Relaxed structures: Fm-3m CrN(100) on Fm-3m NaBr(100)

2 cells of CrN(100) on 2 of NaBr(100), with [011] along [001]; the film is strained by +2.2% and −1.4% in the plane and −0.4% along its normal. The learned potential PET-MAD placed the film on the substrate, for up to three pairs of terminations. DFT then relaxed up to 6 Å on each side of the interface, with the rest of the substrate held and the rest of the film rigid, and the same atoms of each slab alone.

The interface (14 Br, 44 Cr, 44 N and 14 Na atoms), relaxed in r2SCAN+rVV10:
116
Lattice="4.165 4.165 0 -4.165 4.165 0 0 0 56" pbc="T T F"
Br -2.081 6.242 7.225
Br 2.084 6.242 7.225
Na -4.162 4.162 7.355
Na 0.003 4.162 7.355
Na -2.074 2.085 10.216
Na -2.074 6.25 10.216
Br 0 4.162 10.253
Br 0 8.327 10.253
Na 0 0 13.186
Br -2.083 2.083 13.186
Br 2.083 2.083 13.186
Na 0 4.165 13.186
Br 0 0 16.131
Na -2.082 2.082 16.131
Na 2.083 2.083 16.131
Br 0 4.165 16.131
Na 0 0 19.076
Br -2.082 2.082 19.076
Br 2.083 2.083 19.076
Na 0 4.165 19.076
Br 0.001 4.162 22.046
Br 0.001 8.327 22.045
Na -2.081 6.244 22.075
Na 2.084 6.245 22.075
Na 0 4.163 24.982
Na -0.001 8.328 24.981
Br -2.085 6.243 25.088
Br 2.08 6.244 25.088
N -0.02 2.074 28.122
N -2.101 4.158 28.122
N 2.064 4.158 28.122
Cr -2.089 6.227 28.099
N -0.02 6.239 28.122
Cr 2.076 6.227 28.099
Cr 0.003 4.134 28.227
Cr 0.003 8.299 28.227
N 1.986 2.152 30.13
N 1.986 6.317 30.13
Cr -0.077 2.131 30.164
Cr -2.159 4.215 30.164
N -0.107 4.245 30.162
Cr 2.006 4.215 30.164
N 4.058 4.244 30.162
Cr -0.077 6.296 30.164
N -0.164 2.217 32.247
Cr 1.92 2.218 32.234
N -2.244 4.302 32.247
N 1.92 4.302 32.247
N -0.164 6.382 32.247
Cr 1.92 6.383 32.234
Cr -0.16 4.298 32.256
Cr 4.005 4.298 32.256
Cr -0.234 2.29 34.3
N 1.848 2.29 34.3
Cr -2.317 4.372 34.3
N -0.234 4.372 34.3
Cr 1.848 4.372 34.3
N 3.931 4.372 34.3
Cr -0.234 6.455 34.3
N 1.848 6.455 34.3
N -0.31 2.365 36.363
Cr 1.773 2.365 36.363
N -2.392 4.447 36.363
Cr -0.31 4.447 36.363
N 1.773 4.447 36.363
Cr 3.855 4.447 36.363
N -0.309 6.53 36.363
Cr 1.773 6.53 36.363
Cr -0.385 2.44 38.426
N 1.697 2.44 38.426
Cr -2.467 4.523 38.426
N -0.385 4.523 38.426
Cr 1.698 4.523 38.426
N 3.78 4.523 38.426
Cr -0.385 6.605 38.426
N 1.698 6.605 38.426
N -0.46 2.516 40.489
Cr 1.622 2.516 40.489
N -2.543 4.598 40.489
Cr -0.46 4.598 40.489
N 1.622 4.598 40.489
Cr 3.705 4.598 40.489
N -0.46 6.681 40.489
Cr 1.622 6.681 40.489
Cr -0.536 2.591 42.552
N 1.547 2.591 42.552
Cr -2.618 4.674 42.552
N -0.536 4.674 42.552
Cr 1.547 4.674 42.552
N 3.629 4.674 42.552
Cr -0.536 6.756 42.552
N 1.547 6.756 42.552
N -0.611 2.667 44.615
Cr 1.471 2.667 44.615
N -2.694 4.749 44.615
Cr -0.611 4.749 44.615
N 1.471 4.749 44.615
Cr 3.554 4.749 44.615
N -0.611 6.832 44.615
Cr 1.471 6.832 44.615
Cr -0.687 2.742 46.678
N 1.396 2.742 46.678
Cr -2.769 4.824 46.678
N -0.687 4.824 46.678
Cr 1.396 4.824 46.678
N 3.478 4.824 46.678
Cr -0.687 6.907 46.678
N 1.396 6.907 46.678
N -0.762 2.817 48.741
Cr 1.321 2.817 48.741
N -2.845 4.9 48.741
Cr -0.762 4.9 48.741
N 1.321 4.9 48.741
Cr 3.403 4.9 48.741
N -0.762 6.982 48.741
Cr 1.32 6.982 48.741

The strained slab of Fm-3m CrN(100) alone (44 Cr and 44 N atoms), relaxed in r2SCAN+rVV10:
88
Lattice="4.165 4.165 0 -4.165 4.165 0 0 0 34.56" pbc="T T F"
N -0.02 2.076 6.978
Cr 0.001 4.137 7.032
N -2.103 4.158 6.978
N 2.062 4.158 6.978
Cr -2.081 6.22 7.032
N -0.02 6.241 6.978
Cr 2.083 6.219 7.032
Cr 0.001 8.302 7.032
Cr -0.081 2.137 9.024
N 1.977 2.161 9.002
Cr -2.164 4.22 9.024
N -0.105 4.244 9.002
Cr 2.001 4.22 9.024
N 4.059 4.244 9.002
Cr -0.081 6.302 9.024
N 1.977 6.326 9.002
N -0.166 2.221 11.101
Cr 1.919 2.219 11.099
N -2.248 4.304 11.101
Cr -0.163 4.302 11.099
N 1.917 4.304 11.101
Cr 4.002 4.302 11.099
N -0.166 6.386 11.101
Cr 1.919 6.384 11.099
Cr -0.237 2.293 13.154
N 1.846 2.293 13.154
Cr -2.319 4.376 13.154
N -0.237 4.376 13.154
Cr 1.846 4.376 13.154
N 3.928 4.376 13.154
Cr -0.237 6.458 13.154
N 1.846 6.458 13.154
N -0.312 2.369 15.217
Cr 1.77 2.369 15.217
N -2.395 4.451 15.217
Cr -0.312 4.451 15.217
N 1.77 4.451 15.217
Cr 3.853 4.451 15.217
N -0.312 6.534 15.217
Cr 1.77 6.534 15.217
Cr -0.388 2.444 17.28
N 1.695 2.444 17.28
Cr -2.47 4.527 17.28
N -0.388 4.527 17.28
Cr 1.695 4.527 17.28
N 3.777 4.527 17.28
Cr -0.388 6.609 17.28
N 1.695 6.609 17.28
N -0.463 2.519 19.343
Cr 1.619 2.519 19.343
N -2.546 4.602 19.343
Cr -0.463 4.602 19.343
N 1.619 4.602 19.343
Cr 3.702 4.602 19.343
N -0.463 6.684 19.343
Cr 1.619 6.684 19.343
Cr -0.539 2.595 21.406
N 1.544 2.595 21.406
Cr -2.621 4.677 21.406
N -0.539 4.677 21.406
Cr 1.544 4.677 21.406
N 3.626 4.677 21.406
Cr -0.539 6.76 21.406
N 1.544 6.76 21.406
N -0.614 2.67 23.469
Cr 1.469 2.67 23.469
N -2.696 4.753 23.469
Cr -0.614 4.753 23.469
N 1.468 4.753 23.469
Cr 3.551 4.753 23.469
N -0.614 6.835 23.469
Cr 1.468 6.835 23.469
Cr -0.689 2.746 25.532
N 1.393 2.746 25.532
Cr -2.772 4.828 25.532
N -0.689 4.828 25.532
Cr 1.393 4.828 25.532
N 3.475 4.828 25.532
Cr -0.689 6.911 25.532
N 1.393 6.911 25.532
N -0.765 2.821 27.595
Cr 1.318 2.821 27.595
N -2.847 4.904 27.595
Cr -0.765 4.904 27.595
N 1.318 4.904 27.595
Cr 3.4 4.904 27.595
N -0.765 6.986 27.595
Cr 1.318 6.986 27.595
